Relaxed structures from a DFT study of these cases:
- the reaction O-H* + SiMe2(NMe2)2 → O-SiMe2(NMe2)* + HNMe2 (SiMe2(NMe2)2 = bis(dimethylamino)dimethylsilane) on β-Si3N4(0001) with 6.0 OH and 6.0 NH per nm²
- bis(dimethylamino)dimethylsilane adsorbed on β-Si3N4(0001) with 6.0 OH and 6.0 NH per nm²

They can include metastable forms and reference structures, such as a clean host or a free molecule. Learned potentials proposed many of the starting structures, and made any amorphous part.

A slab (C6H54N62O9Si46), relaxed in r2SCAN+rVV10 with the first 60 atoms held:
177
Lattice="13.1581 0 0 -6.5791 11.3953 0 0 0 30" pbc="T T F"
H 10.907 0.976 6
H 6.859 1.361 6
H 1.971 1.461 6
H 4.328 4.775 6
H 0.28 5.159 6
H 8.55 5.26 6
H -2.251 8.573 6
H 6.859 8.958 6
H 1.971 9.058 6
H 4.546 1.866 6.36
H -0.657 2.727 6.36
H 9.268 3.005 6.359
H -2.033 5.664 6.36
H 5.922 6.525 6.36
H 2.69 6.803 6.359
H 4.546 9.463 6.36
H -0.657 10.323 6.36
H -3.89 10.602 6.359
N 8.772 0 7.197
Si 10.487 0.212 7.197
Si 7.731 1.378 7.197
Si 1.52 2.207 7.197
N -0.203 2.392 7.197
N 4.609 2.426 7.197
N 8.752 2.779 7.197
N 2.193 3.798 7.197
Si 3.908 4.011 7.197
Si 1.152 5.177 7.197
Si 8.099 6.006 7.197
N -1.97 6.225 7.197
N 6.376 6.19 7.197
N 2.173 6.577 7.197
N -4.386 7.597 7.197
Si -2.672 7.809 7.197
Si 7.731 8.975 7.197
Si 1.52 9.804 7.197
N -0.203 9.989 7.197
N 4.609 10.023 7.197
N -4.406 10.375 7.197
N 4.386 0 8.649
N 10.985 1.02 8.649
N 1.97 1.372 8.649
N 6.782 1.406 8.649
Si 5.059 1.591 8.649
Si -1.152 2.42 8.649
Si 9.251 3.586 8.649
N -2.193 3.798 8.649
N 4.406 4.818 8.649
N 0.203 5.205 8.649
N 8.549 5.171 8.649
Si -1.52 5.39 8.649
Si 5.427 6.218 8.649
Si 2.672 7.384 8.649
N 4.386 7.597 8.649
N -2.173 8.617 8.649
N 1.97 8.969 8.649
N 6.782 9.003 8.649
Si 5.059 9.188 8.649
Si -1.152 10.017 8.649
Si -3.908 11.183 8.649
N 8.772 0 10.124
Si 10.494 0.197 10.097
Si 7.74 1.391 10.097
Si 1.512 2.212 10.102
N -0.216 2.397 10.1
N 4.616 2.413 10.098
N 8.769 2.789 10.098
N 2.194 3.804 10.117
Si 3.914 3.999 10.097
Si 1.16 5.191 10.097
Si 8.084 6.007 10.098
N -1.967 6.208 10.098
N 6.357 6.19 10.1
N 2.184 6.593 10.101
N -4.384 7.594 10.12
Si -2.665 7.798 10.102
Si 7.738 8.982 10.097
Si 1.5 9.807 10.099
N -0.224 9.995 10.103
N 4.613 10.004 10.1
N -4.399 10.386 10.1
N 11.003 0.991 11.548
N 6.8 1.434 11.549
N 0.217 5.231 11.547
N 8.52 5.169 11.549
N 6.791 8.976 11.54
N 1.96 1.394 11.555
Si 5.075 1.587 11.56
Si -1.157 2.405 11.562
Si 9.25 3.604 11.558
N 4.415 4.792 11.551
Si -1.505 5.39 11.56
Si 5.414 6.203 11.563
Si 2.66 7.406 11.564
N -2.165 8.592 11.556
N 1.937 8.976 11.553
Si 5.08 9.175 11.559
Si -1.176 10.008 11.566
Si -3.924 11.202 11.567
N 4.381 0.006 11.65
N -2.187 3.797 11.661
N 4.379 7.592 11.665
N -4.444 10.324 12.923
Si 10.472 0.216 13.01
Si 7.737 1.364 13.011
Si 1.547 2.202 13.036
N -0.168 2.423 12.986
N 4.564 2.44 12.974
N 8.774 2.73 12.965
Si 3.883 4.017 13.012
Si 1.15 5.165 13.009
Si 8.113 6.009 13.017
N -2.022 6.241 12.963
N 6.406 6.208 12.976
N 2.173 6.542 12.976
Si -2.695 7.831 13.031
Si 7.731 8.953 13.01
Si 1.527 9.819 13.019
N -0.174 10.028 12.971
N 4.564 10.032 12.967
N 2.185 3.808 13.138
N 8.774 0.001 13.157
N 8.766 7.587 13.153
H 4.072 1.813 13.615
H 9.55 2.629 13.618
H -0.449 3.19 13.598
H -2.495 5.619 13.619
H 2.952 6.437 13.626
H 6.111 6.935 13.627
H 4.091 9.409 13.621
H -0.491 10.731 13.638
H -4.19 10.777 13.795
H 11.857 1.466 14.102
H 5.999 1.963 14.169
H 8.453 4.215 14.218
H 5.261 5.199 14.23
H -0.58 5.759 14.203
H 1.867 8.031 14.224
H 6.024 9.564 14.218
O 10.968 1.098 14.294
O 2.104 1.346 14.283
O 6.752 1.36 14.31
O 4.348 4.878 14.324
O 0.158 5.132 14.311
O 8.629 5.166 14.319
O 6.752 8.928 14.321
H -1.293 8.969 14.257
O 2.045 8.982 14.323
O -2.193 8.624 14.36
H -2.294 11.211 15.192
H 1.685 1.402 15.262
H 12.692 0.188 15.875
H 4.779 1.302 16.026
H -0.554 2.533 16.052
C 4.585 0.24 16.162
H 3.454 3.281 16.487
H -5.659 10.67 16.483
H -1.046 11.165 16.451
N 1.1 1.371 16.645
H 0.839 3.466 16.604
H -3.526 9.45 16.621
C 0.289 0.145 16.663
C 0.256 2.563 16.786
N 3.578 0.034 17.183
C 3.383 2.945 17.524
C -3.197 10.025 17.496
H 12.922 0.014 17.618
Si 2.546 1.294 17.698
H -0.209 2.63 17.778
H -2.258 9.576 17.843
H 4.395 2.904 17.933
H 2.84 3.714 18.078
H -3.938 9.904 18.287
C 1.971 0.983 19.445
H 1.443 0.036 19.563
H 1.293 1.776 19.771
H 2.822 0.974 20.13
